Relaxed surfaces of Ba2IrO4 (I4/mmm)

Miller indices refer to the conventional cell with roughly a = 4.0 Å, c = 13.4 Å. A slab's termination, or an adsorbate's site, needn't be the most stable one. Unless it was free, the lattice is the bulk crystal's, which may come from another functional.

A (001) slab (8 Ba, 4 Ir and 16 O atoms, net moment 3 μB), relaxed in r2SCAN:
28
Lattice="5.6722 0 0 0 5.6722 0 0 0 26.6159" pbc="T T F"
O 2.827 2.833 7.874
Ba 5.663 2.833 7.931
Ba 2.827 5.669 7.931
O 5.663 5.669 7.874
O 4 1.17 9.889
O 1.164 1.66 9.889
Ir 2.827 2.833 9.902
O 4.489 4.006 9.889
O 1.653 4.496 9.889
Ir 5.663 5.669 9.902
Ba 5.663 2.833 11.898
Ba 2.827 5.669 11.898
O 2.827 2.833 11.964
O 5.663 5.669 11.964
O 5.663 2.833 14.633
O 2.827 5.669 14.633
Ba 2.827 2.833 14.699
Ba 5.663 5.669 14.699
O 4.489 1.17 16.707
O 1.653 1.66 16.707
Ir 5.663 2.833 16.694
O 4 4.006 16.707
O 1.164 4.496 16.707
Ir 2.827 5.669 16.694
Ba 2.827 2.833 18.666
O 5.663 2.833 18.723
O 2.827 5.669 18.723
Ba 5.663 5.669 18.666
